Relaxed surfaces of CoPdGe2 (Pmc21)

Miller indices refer to the conventional cell with roughly a = 3.5 Å, b = 6.2 Å, c = 5.5 Å. A slab's termination, or an adsorbate's site, needn't be the most stable one. Unless it was free, the lattice is the bulk crystal's, which may come from another functional.

A (102) slab (8 Co, 16 Ge and 8 Pd atoms), relaxed in RPBE with the first 20 atoms held:
32
Lattice="6.2789 0 0 0 8.9147 0 0 0 22.4031" pbc="T T F"
Ge 4.397 4.071 5.951
Ge 1.882 8.528 5.951
Pd 3.545 1.622 6.329
Pd 2.733 6.079 6.329
Ge 5.534 0.435 7.294
Ge 0.745 4.892 7.294
Co 5.877 2.825 7.376
Co 0.402 7.283 7.376
Ge 1.826 2.194 8.015
Ge 4.453 6.651 8.015
Pd 3.537 4.109 8.351
Pd 2.742 8.566 8.351
Co 0.299 1.011 9.444
Co 5.98 5.468 9.444
Ge 5.371 3.06 9.671
Ge 0.908 7.517 9.671
Ge 4.36 0.384 10.232
Ge 1.919 4.842 10.232
Pd 2.742 2.383 10.522
Pd 3.537 6.84 10.522
Co 0.286 3.735 11.595
Co 5.993 8.192 11.595
Ge 0.995 1.276 11.849
Ge 5.284 5.733 11.849
Ge 4.249 3.105 12.51
Ge 2.029 7.563 12.51
Pd 3.65 0.569 12.675
Pd 2.629 5.026 12.675
Co 5.959 2.014 13.574
Co 0.32 6.471 13.574
Ge 0.579 4.146 14.007
Ge 5.7 8.603 14.007

A (102) slab (8 Co, 16 Ge and 8 Pd atoms), relaxed in RPBE with the first 20 atoms held:
32
Lattice="6.2789 0 0 0 8.9147 0 0 0 22.4031" pbc="T T F"
Ge 0.585 4.145 5.887
Ge 5.694 8.602 5.887
Co 5.958 2.012 6.325
Co 0.321 6.469 6.325
Pd 3.643 0.573 7.224
Pd 2.636 5.031 7.224
Ge 4.254 3.107 7.395
Ge 2.024 7.564 7.395
Ge 0.991 1.28 8.055
Ge 5.288 5.737 8.055
Co 0.299 3.743 8.288
Co 5.98 8.2 8.288
Pd 2.742 2.383 9.381
Pd 3.537 6.84 9.381
Ge 4.36 0.384 9.671
Ge 1.919 4.842 9.671
Ge 5.371 3.06 10.232
Ge 0.908 7.517 10.232
Co 0.299 1.011 10.459
Co 5.98 5.468 10.459
Pd 3.514 4.17 11.515
Pd 2.765 8.628 11.515
Ge 1.817 2.232 11.884
Ge 4.462 6.69 11.884
Co 5.866 2.867 12.521
Co 0.413 7.324 12.521
Ge 5.537 0.471 12.617
Ge 0.742 4.928 12.617
Pd 3.546 1.668 13.562
Pd 2.733 6.125 13.562
Ge 4.375 4.113 13.932
Ge 1.904 8.571 13.932

A (102) slab with H added as an adsorbate (8 Co, 16 Ge, 1 H and 8 Pd atoms), relaxed in RPBE with the first 20 atoms held:
33
Lattice="6.2789 0 0 0 8.9147 0 0 0 22.4031" pbc="T T F"
Ge 4.397 4.071 5.951
Ge 1.882 8.528 5.951
Pd 3.545 1.622 6.329
Pd 2.733 6.079 6.329
Ge 5.534 0.435 7.294
Ge 0.745 4.892 7.294
Co 5.877 2.825 7.376
Co 0.402 7.283 7.376
Ge 1.826 2.194 8.015
Ge 4.453 6.651 8.015
Pd 3.537 4.109 8.351
Pd 2.742 8.566 8.351
Co 0.299 1.011 9.444
Co 5.98 5.468 9.444
Ge 5.371 3.06 9.671
Ge 0.908 7.517 9.671
Ge 4.36 0.384 10.232
Ge 1.919 4.842 10.232
Pd 2.742 2.383 10.522
Pd 3.537 6.84 10.522
Co 0.264 3.739 11.605
Co 6.013 8.187 11.585
Ge 0.991 1.28 11.846
Ge 5.269 5.721 11.845
Ge 4.261 3.092 12.517
Ge 2.028 7.567 12.51
Pd 3.664 0.557 12.67
Pd 2.646 5.039 12.663
Co 5.957 1.981 13.592
Co 0.308 6.414 13.566
Ge 0.737 4.064 14.032
Ge 5.683 8.545 13.986
H 5.915 5.479 14.665

A (102) slab with H added as an adsorbate (8 Co, 16 Ge, 1 H and 8 Pd atoms), relaxed in RPBE with the first 20 atoms held:
33
Lattice="6.2789 0 0 0 8.9147 0 0 0 22.4031" pbc="T T F"
Ge 0.585 4.145 5.887
Ge 5.694 8.602 5.887
Co 5.958 2.012 6.325
Co 0.321 6.469 6.325
Pd 3.643 0.573 7.224
Pd 2.636 5.031 7.224
Ge 4.254 3.107 7.395
Ge 2.024 7.564 7.395
Ge 0.991 1.28 8.055
Ge 5.288 5.737 8.055
Co 0.299 3.743 8.288
Co 5.98 8.2 8.288
Pd 2.742 2.383 9.381
Pd 3.537 6.84 9.381
Ge 4.36 0.384 9.671
Ge 1.919 4.842 9.671
Ge 5.371 3.06 10.232
Ge 0.908 7.517 10.232
Co 0.299 1.011 10.459
Co 5.98 5.468 10.459
Pd 3.508 4.162 11.546
Pd 2.761 8.601 11.557
Ge 1.818 2.21 11.883
Ge 4.463 6.69 11.855
Co 5.886 2.909 12.515
Ge 0.838 4.939 12.545
Ge 5.461 0.494 12.562
Co 0.4 7.367 12.609
Pd 3.542 1.716 13.568
Pd 2.776 6.127 13.584
H 5.849 6.952 13.792
Ge 4.428 4.13 13.951
Ge 1.931 8.568 13.985
